Relaxed structures: P-4m2 InGaSb2(100) [zincblende (110)] on R3m BaTiO3(11-20)

3 cells of InGaSb2(100) on 4 of BaTiO3(11-20), with [011] along [1-10-1]; the film is strained by +4.2% and +2.2% in the plane and −1.7% along its normal. The learned potential PET-MAD placed the film on the substrate, for up to three pairs of terminations. DFT then relaxed up to 6 Å on each side of the interface, with the rest of the substrate held and the rest of the film rigid, and the same atoms of each slab alone.

The interface (28 Ba, 15 Ga, 15 In, 84 O, 30 Sb and 28 Ti atoms), relaxed in r2SCAN+rVV10:
200
Lattice="8.0031 0 0 0.0307 11.3289 0 0 0 56" pbc="T T F"
O 1.975 4.232 7.539
O 5.977 4.232 7.539
O 1.99 9.896 7.539
O 5.992 9.896 7.539
Ba 3.998 5.642 8.571
Ba 7.999 5.642 8.571
Ba 4.013 11.307 8.571
Ba 8.014 11.307 8.571
O 3.96 2.667 8.714
O 7.962 2.667 8.714
O 3.976 8.331 8.714
O 7.977 8.331 8.714
Ti 2.004 3.031 8.794
Ti 6.006 3.031 8.794
Ti 2.02 8.695 8.794
Ti 6.021 8.695 8.794
O 1.957 1.244 10.054
O 5.959 1.244 10.054
O 1.973 6.909 10.054
O 5.974 6.909 10.054
O 1.97 4.158 10.205
O 5.972 4.158 10.205
O 1.986 9.822 10.205
O 5.987 9.822 10.205
Ti 2.058 0.079 11.512
Ti 6.06 0.079 11.512
O 3.941 5.612 11.516
O 7.942 5.612 11.516
Ti 2.073 5.744 11.512
Ti 6.075 5.744 11.512
O 3.956 11.277 11.516
O 7.958 11.277 11.516
Ba 4.006 2.823 11.569
Ba 8.008 2.823 11.569
Ba 4.021 8.488 11.569
Ba 8.023 8.488 11.569
O 1.961 1.338 12.933
O 5.963 1.338 12.933
O 1.977 7.002 12.933
O 5.978 7.002 12.933
O 1.969 4.17 12.969
O 5.971 4.17 12.969
O 1.984 9.834 12.969
O 5.986 9.834 12.969
O 3.941 2.771 14.364
O 7.943 2.771 14.364
Ti 2.047 2.886 14.364
Ti 6.048 2.886 14.364
Ba 4.014 5.661 14.364
Ba 8.016 5.661 14.364
O 3.957 8.436 14.364
O 7.958 8.436 14.364
Ti 2.062 8.551 14.364
Ti 6.064 8.551 14.364
Ba 4.03 11.325 14.364
Ba 8.031 11.325 14.364
O 1.961 1.338 15.795
O 5.963 1.338 15.795
O 1.969 4.17 15.76
O 5.971 4.17 15.76
O 1.977 7.002 15.795
O 5.978 7.002 15.795
O 1.984 9.834 15.76
O 5.986 9.834 15.76
Ti 2.039 0.054 17.191
Ti 6.041 0.054 17.191
Ba 4.007 2.829 17.191
Ba 8.008 2.829 17.191
O 3.949 5.604 17.191
O 7.95 5.604 17.191
Ti 2.054 5.718 17.191
Ti 6.056 5.718 17.191
Ba 4.022 8.493 17.191
Ba 8.024 8.493 17.191
O 3.964 11.268 17.191
O 7.966 11.268 17.191
O 1.961 1.338 18.587
O 5.963 1.338 18.587
O 1.969 4.17 18.622
O 5.971 4.17 18.622
O 1.977 7.002 18.587
O 5.978 7.002 18.587
O 1.984 9.834 18.622
O 5.986 9.834 18.622
O 3.941 2.771 20.018
O 7.943 2.771 20.018
Ti 2.047 2.886 20.018
Ti 6.048 2.886 20.018
Ba 4.014 5.661 20.018
Ba 8.016 5.661 20.018
O 3.957 8.436 20.018
O 7.958 8.436 20.018
Ti 2.062 8.551 20.018
Ti 6.064 8.551 20.018
Ba 4.03 11.325 20.018
Ba 8.031 11.325 20.018
O 1.977 4.204 21.413
O 1.992 9.835 21.412
O 1.969 1.365 21.506
O 5.966 1.359 21.484
O 5.989 4.203 21.469
O 1.974 7.015 21.485
O 5.986 7.033 21.503
O 5.992 9.877 21.456
Ti 6.022 0 22.77
Ti 2.018 5.652 22.818
Ti 6.041 5.651 22.824
Ba 3.996 8.466 22.787
Ba 8.015 8.461 22.806
Ti 2.01 0.083 22.892
Ba 0.008 2.807 22.858
Ba 3.983 2.814 22.853
O 3.972 5.615 22.853
O 7.965 5.614 22.875
O 3.999 11.275 22.907
O 7.966 11.275 22.883
O 1.939 4.163 24.172
O 1.996 9.827 24.219
O 5.979 1.353 24.306
O 2.013 6.953 24.345
O 1.937 1.225 24.352
O 5.967 4.242 24.4
O 6.051 7.009 24.356
O 6.035 9.91 24.356
Ti 5.939 8.534 25.511
Ti 1.956 8.578 25.492
Ti 6.016 2.672 25.559
O 3.925 2.818 25.603
Ba 3.946 5.638 25.564
O 0.114 8.343 25.634
O 4.076 8.37 25.598
O 7.914 2.79 25.685
Ti 2.028 3.035 25.733
Ba 7.985 5.601 25.709
Ba 4.03 11.291 25.803
Ba 7.987 11.325 25.903
O 1.972 4.369 26.83
O 2.178 9.674 26.973
O 5.821 1.605 27.116
O 6.217 9.351 27.188
Sb 2.3 1.478 28.445
Sb 5.218 4.905 28.567
Ga 4.968 2.189 28.694
Sb 7.444 8.794 28.731
Ga 1.965 10.145 28.771
Ga 7.226 6.207 29.486
In 3.682 6.08 30.689
Sb 3.352 8.929 30.749
In 0.902 2.28 30.759
Sb 6.203 1.352 30.878
In 6.019 9.867 30.918
Sb 1.01 5.121 30.998
Sb 2.347 1.237 32.953
Ga 4.881 2.299 33.015
Sb 5.031 5.044 32.959
Sb 7.659 8.791 32.965
Ga 2.197 9.826 33.02
Ga 7.56 6.074 33.064
Sb 6.179 1.365 35.179
In 0.89 2.275 35.184
Sb 0.854 5.142 35.179
In 3.568 6.051 35.184
Sb 3.531 8.918 35.179
In 6.246 9.827 35.184
Sb 2.358 1.237 37.368
Ga 4.902 2.27 37.364
Sb 5.036 5.013 37.368
Ga 7.58 6.047 37.364
Sb 7.714 8.789 37.368
Ga 2.255 9.823 37.364
Sb 6.179 1.365 39.549
Sb 0.854 5.142 39.549
Sb 3.531 8.918 39.549
In 0.89 2.275 39.554
In 3.568 6.051 39.554
In 6.246 9.827 39.554
Sb 2.358 1.237 41.739
Ga 4.902 2.27 41.735
Sb 5.036 5.013 41.739
Ga 7.58 6.047 41.735
Sb 7.714 8.789 41.739
Ga 2.255 9.823 41.735
Sb 6.179 1.365 43.92
In 0.89 2.275 43.925
Sb 0.854 5.142 43.92
In 3.568 6.051 43.925
Sb 3.531 8.918 43.92
In 6.246 9.827 43.925
Sb 2.402 1.206 46.106
Ga 4.93 2.252 46.145
Sb 5.08 4.982 46.106
Ga 7.608 6.029 46.145
Sb 7.757 8.758 46.106
Ga 2.283 9.805 46.145
In 0.518 2.535 47.701
In 3.196 6.311 47.701
In 5.874 10.088 47.701
Sb 6.032 1.464 48.445
Sb 0.706 5.241 48.445
Sb 3.384 9.017 48.445

The strained slab of P-4m2 InGaSb2(100) [zincblende (110)] alone (15 Ga, 15 In and 30 Sb atoms), relaxed in r2SCAN+rVV10:
60
Lattice="8.0031 0 0 0.0307 11.3289 0 0 0 33.6" pbc="T T F"
Sb 2.204 1.362 6.757
Sb 4.881 5.138 6.757
Sb 7.561 8.913 6.759
Ga 4.484 2.582 7.59
Ga 7.161 6.357 7.589
Ga 1.837 10.136 7.59
In 0.879 2.308 9.102
In 3.557 6.084 9.102
In 6.235 9.86 9.103
Sb 6.17 1.392 9.263
Sb 0.845 5.169 9.262
Sb 3.523 8.945 9.263
Sb 2.292 1.297 11.364
Ga 4.85 2.324 11.42
Sb 4.97 5.073 11.364
Ga 7.527 6.099 11.42
Sb 7.648 8.849 11.364
Ga 2.202 9.877 11.421
Sb 6.137 1.41 13.579
In 0.849 2.319 13.584
Sb 0.812 5.186 13.579
In 3.527 6.095 13.584
Sb 3.49 8.962 13.579
In 6.205 9.872 13.584
Sb 2.317 1.281 15.769
Ga 4.861 2.315 15.764
Sb 4.995 5.057 15.769
Ga 7.539 6.091 15.764
Sb 7.673 8.834 15.769
Ga 2.214 9.867 15.764
Sb 6.137 1.41 17.95
Sb 0.812 5.186 17.95
Sb 3.49 8.962 17.95
In 0.849 2.319 17.955
In 3.527 6.095 17.955
In 6.205 9.872 17.955
Sb 2.317 1.281 20.14
Ga 4.861 2.315 20.135
Sb 4.995 5.057 20.14
Ga 7.539 6.091 20.135
Sb 7.673 8.834 20.14
Ga 2.214 9.867 20.135
Sb 6.137 1.41 22.321
In 0.849 2.319 22.325
Sb 0.812 5.186 22.321
In 3.527 6.095 22.325
Sb 3.49 8.962 22.321
In 6.205 9.872 22.325
Sb 2.36 1.25 24.507
Ga 4.888 2.297 24.545
Sb 5.038 5.027 24.507
Ga 7.566 6.073 24.545
Sb 7.716 8.803 24.507
Ga 2.241 9.849 24.545
In 0.477 2.58 26.101
In 3.155 6.356 26.101
In 5.833 10.132 26.101
Sb 5.99 1.509 26.846
Sb 0.665 5.285 26.846
Sb 3.343 9.062 26.846

The interface (28 Ba, 15 Ga, 15 In, 84 O, 30 Sb and 28 Ti atoms), relaxed in r2SCAN+rVV10:
200
Lattice="8.0031 0 0 0.0307 11.3289 0 0 0 56" pbc="T T F"
O 1.975 4.232 7.449
O 5.977 4.232 7.449
O 1.99 9.896 7.449
O 5.992 9.896 7.449
Ba 3.998 5.642 8.481
Ba 7.999 5.642 8.481
Ba 4.013 11.307 8.481
Ba 8.014 11.307 8.481
O 3.96 2.667 8.624
O 7.962 2.667 8.624
O 3.976 8.331 8.624
O 7.977 8.331 8.624
Ti 2.004 3.031 8.704
Ti 6.006 3.031 8.704
Ti 2.02 8.695 8.704
Ti 6.021 8.695 8.704
O 1.957 1.244 9.965
O 5.959 1.244 9.965
O 1.973 6.909 9.965
O 5.974 6.909 9.965
O 1.97 4.158 10.115
O 5.972 4.158 10.115
O 1.986 9.822 10.115
O 5.987 9.822 10.115
Ti 2.058 0.079 11.422
Ti 6.06 0.079 11.422
O 3.941 5.612 11.426
O 7.942 5.612 11.426
Ti 2.073 5.744 11.422
Ti 6.075 5.744 11.422
O 3.956 11.277 11.426
O 7.958 11.277 11.426
Ba 4.006 2.823 11.479
Ba 8.008 2.823 11.479
Ba 4.021 8.488 11.479
Ba 8.023 8.488 11.479
O 1.961 1.338 12.844
O 5.963 1.338 12.844
O 1.977 7.002 12.844
O 5.978 7.002 12.844
O 1.969 4.17 12.879
O 5.971 4.17 12.879
O 1.984 9.834 12.879
O 5.986 9.834 12.879
O 3.941 2.771 14.275
O 7.943 2.771 14.275
Ti 2.047 2.886 14.275
Ti 6.048 2.886 14.275
Ba 4.014 5.661 14.275
Ba 8.016 5.661 14.275
O 3.957 8.436 14.275
O 7.958 8.436 14.275
Ti 2.062 8.551 14.275
Ti 6.064 8.551 14.275
Ba 4.03 11.325 14.275
Ba 8.031 11.325 14.275
O 1.961 1.338 15.706
O 5.963 1.338 15.706
O 1.969 4.17 15.671
O 5.971 4.17 15.671
O 1.977 7.002 15.706
O 5.978 7.002 15.706
O 1.984 9.834 15.671
O 5.986 9.834 15.671
Ti 2.039 0.054 17.102
Ti 6.041 0.054 17.102
Ba 4.007 2.829 17.102
Ba 8.008 2.829 17.102
O 3.949 5.604 17.102
O 7.95 5.604 17.102
Ti 2.054 5.718 17.102
Ti 6.056 5.718 17.102
Ba 4.022 8.493 17.102
Ba 8.024 8.493 17.102
O 3.964 11.268 17.102
O 7.966 11.268 17.102
O 1.961 1.338 18.497
O 5.963 1.338 18.497
O 1.969 4.17 18.533
O 5.971 4.17 18.533
O 1.977 7.002 18.497
O 5.978 7.002 18.497
O 1.984 9.834 18.533
O 5.986 9.834 18.533
O 3.941 2.771 19.928
O 7.943 2.771 19.928
Ti 2.047 2.886 19.928
Ti 6.048 2.886 19.928
Ba 4.014 5.661 19.928
Ba 8.016 5.661 19.928
O 3.957 8.436 19.928
O 7.958 8.436 19.928
Ti 2.062 8.551 19.928
Ti 6.064 8.551 19.928
Ba 4.03 11.325 19.928
Ba 8.031 11.325 19.928
O 1.977 4.202 21.321
O 1.988 9.833 21.314
O 1.967 1.363 21.42
O 5.962 1.353 21.384
O 5.988 4.202 21.382
O 1.974 7.015 21.397
O 5.984 7.03 21.413
O 5.986 9.871 21.369
Ti 6.046 0.004 22.677
Ti 6.041 5.648 22.736
Ti 2.03 5.664 22.729
Ba 4.003 8.466 22.706
Ba 8.008 8.461 22.718
Ti 2.042 0.08 22.808
Ba 0.015 2.806 22.759
Ba 3.985 2.82 22.762
O 3.968 5.618 22.761
O 7.96 5.615 22.79
O 3.979 11.273 22.818
O 7.945 11.272 22.789
O 1.949 4.154 24.077
O 1.982 9.806 24.091
O 5.969 1.366 24.175
O 1.935 1.211 24.275
O 5.957 4.263 24.311
O 2.016 6.932 24.257
O 6.036 7.03 24.274
O 6.023 9.921 24.295
Ti 5.938 8.544 25.448
Ti 1.948 8.595 25.402
Ti 6.022 2.652 25.451
O 3.919 2.815 25.536
Ba 3.959 5.638 25.493
O 0.098 8.334 25.547
O 4.069 8.375 25.533
O 7.927 2.799 25.565
Ti 2.015 3.053 25.632
Ba 7.985 5.612 25.575
Ba 4.021 11.309 25.74
Ba 7.985 11.32 25.838
O 1.953 4.386 26.729
O 2.13 9.739 26.809
O 5.865 1.571 26.948
O 6.199 9.359 27.152
Sb 2.175 1.554 28.5
Sb 4.977 5.104 28.656
In 4.947 2.26 28.756
Sb 7.348 8.916 28.783
In 2.013 10.104 28.891
In 7.383 6.154 29.373
Sb 3.635 8.739 30.744
Sb 6.473 1.206 30.836
Ga 0.982 2.232 30.797
Ga 3.733 6.029 30.839
Sb 1.264 4.93 30.904
Ga 6.079 9.881 30.918
Sb 2.253 1.329 32.983
In 4.97 2.257 32.994
Sb 4.957 5.123 33.029
In 7.66 6.048 33.009
Sb 7.543 8.904 32.959
In 2.275 9.791 33.005
Sb 6.425 1.212 35.185
Ga 0.966 2.246 35.181
Sb 1.1 4.989 35.185
Ga 3.644 6.022 35.181
Sb 3.778 8.765 35.185
Ga 6.322 9.799 35.181
Sb 2.243 1.341 37.366
In 4.957 2.25 37.371
Sb 4.92 5.117 37.366
In 7.635 6.027 37.371
Sb 7.598 8.893 37.366
In 2.31 9.803 37.371
Sb 6.425 1.212 39.556
Ga 0.966 2.246 39.552
Sb 1.1 4.989 39.556
Ga 3.644 6.022 39.552
Sb 3.778 8.765 39.556
Ga 6.322 9.799 39.552
Sb 2.243 1.341 41.737
In 4.957 2.25 41.742
Sb 4.92 5.117 41.737
In 7.635 6.027 41.742
Sb 7.598 8.893 41.737
In 2.31 9.803 41.742
Sb 6.425 1.212 43.927
Ga 0.966 2.246 43.922
Sb 1.1 4.989 43.927
Ga 3.644 6.022 43.922
Sb 3.778 8.765 43.927
Ga 6.322 9.799 43.922
Sb 2.296 1.306 46.059
Sb 4.974 5.082 46.059
Sb 7.652 8.858 46.059
In 5.008 2.22 46.201
In 7.686 5.997 46.201
In 2.361 9.773 46.201
Ga 0.607 2.491 47.712
Ga 3.284 6.267 47.712
Ga 5.962 10.043 47.712
Sb 6.33 1.274 48.547
Sb 1.005 5.051 48.547
Sb 3.683 8.827 48.547

The strained slab of P-4m2 InGaSb2(100) [zincblende (110)] alone (15 Ga, 15 In and 30 Sb atoms), relaxed in r2SCAN+rVV10:
60
Lattice="8.0031 0 0 0.0307 11.3289 0 0 0 33.6" pbc="T T F"
Sb 2.056 1.48 6.777
Sb 4.734 5.256 6.777
Sb 7.412 9.032 6.777
In 4.567 2.536 7.489
In 7.245 6.313 7.489
In 1.919 10.089 7.489
Sb 6.436 1.215 9.089
Ga 0.973 2.251 9.081
Sb 1.11 4.991 9.089
Ga 3.651 6.028 9.081
Sb 3.788 8.767 9.089
Ga 6.329 9.804 9.081
Sb 2.205 1.371 11.297
In 4.938 2.273 11.282
Sb 4.883 5.148 11.297
In 7.616 6.05 11.282
Sb 7.561 8.924 11.297
In 2.291 9.826 11.282
Sb 6.396 1.24 13.478
Ga 0.937 2.274 13.473
Sb 1.07 5.016 13.478
Ga 3.615 6.05 13.473
Sb 3.748 8.793 13.478
Ga 6.292 9.826 13.473
Sb 2.213 1.369 15.659
In 4.928 2.278 15.664
Sb 4.891 5.145 15.659
In 7.605 6.054 15.664
Sb 7.569 8.921 15.659
In 2.28 9.831 15.664
Sb 6.396 1.24 17.848
Ga 0.937 2.274 17.844
Sb 1.07 5.016 17.848
Ga 3.615 6.05 17.844
Sb 3.748 8.793 17.848
Ga 6.292 9.826 17.844
Sb 2.213 1.369 20.029
In 4.928 2.278 20.034
Sb 4.891 5.145 20.029
In 7.605 6.054 20.034
Sb 7.569 8.921 20.029
In 2.28 9.831 20.034
Sb 6.396 1.24 22.219
Ga 0.937 2.274 22.215
Sb 1.07 5.016 22.219
Ga 3.615 6.05 22.215
Sb 3.748 8.793 22.219
Ga 6.292 9.826 22.215
Sb 2.266 1.333 24.352
Sb 4.944 5.11 24.352
Sb 7.622 8.886 24.352
In 4.979 2.248 24.494
In 7.657 6.024 24.494
In 2.332 9.801 24.494
Ga 0.577 2.518 26.005
Ga 3.255 6.295 26.005
Ga 5.933 10.071 26.005
Sb 6.3 1.302 26.839
Sb 0.975 5.078 26.839
Sb 3.653 8.855 26.839
